Zn3F2Br4 (I4/mmm)

This crystal was derived from Cd3F2Br4 (I4/mmm; itself a randomly generated crystal) by replacing Cd by Zn.

How was it computed?
We optimised the atoms and lattice with plane-wave PBEsol in VASP, keeping the symmetry. We then ran the hybrid HSE06 (VASP) on the result. For comparison we relaxed it with the machine-learned potential PET-MAD-S 1.6.

Computing times, on virtual CPUs of a shared Intel Xeon server
Method | k-points | One run
PBEsol (VASP) | 5×5×5 | 3.7 min on 1 CPU
r2SCAN (VASP) | 5×5×5 | 15 min on 1 CPU
HSE06 (VASP) | 3×3×3 | 2.5 min on 16 CPUs
PET-MAD-S 1.6 | n/a | under 1 s on 1 CPU
One run is the wall time to compute the 9-atom cell from scratch, at fixed geometry with those k-points, plus any analysis of its bands, orbitals and charges, which differs between methods.

A machine-learned potential finds that this structure, once disturbed, distorts and gains at least 24 meV per atom. The formation energy's elemental references include the Br2 molecule.

Where are the atoms?
The crystal is tetragonal (I4/mmm). Its primitive cell in extended XYZ format, in Å:
9
Lattice="-3.7345 3.7345 3.8687 3.7345 -3.7345 3.8687 3.7345 3.7345 -3.8687" pbc="T T T"
F 3.735 0 1.934
F 0 3.735 1.934
Br -1.746 1.746 3.869
Br 1.746 -1.746 3.869
Br 1.746 1.746 3.869
Br 1.989 1.989 0
Zn 0 0 3.869
Zn 0 3.735 0
Zn 3.735 0 0

What does the calculation predict?
Property | Method and value
Band gap (eV) | PBEsol gives 1.63, HSE06 gives 3.19
Formation energy (eV/atom) | PBEsol gives −1.252, PET-MAD-S 1.6 gives −1.438
Volume per atom (Å³) | PBEsol gives 23.98, PET-MAD-S 1.6 gives 24.22
Bulk modulus (GPa) | PBEsol gives 39, PET-MAD-S 1.6 gives 39
Harmonic-mean electron mass (m_e) | PBEsol gives 0.252
Mean electronic permittivity | PBEsol gives 3.63

In PBEsol the gap is direct; the valence edge is mainly Br p; the conduction edge is mainly Zn s.

What is known of its stability?
At 0 K, PBEsol finds it unstable, with imaginary vibration at the zone centre (down to 32i cm⁻¹).